Relaxed crystal structures

HfCo7 (P4/mmm), relaxed in r2SCAN:
{"group": "P4/mmm", "cell": {"a": 3.588, "c": 7.344}, "sites": [["Hf", "1a", 0, 0, 0], ["Co", "1c", 0.5, 0.5, 0], ["Co", "4i", 0, 0.5, 0.2723], ["Co", "1b", 0, 0, 0.5], ["Co", "1d", 0.5, 0.5, 0.5]]}
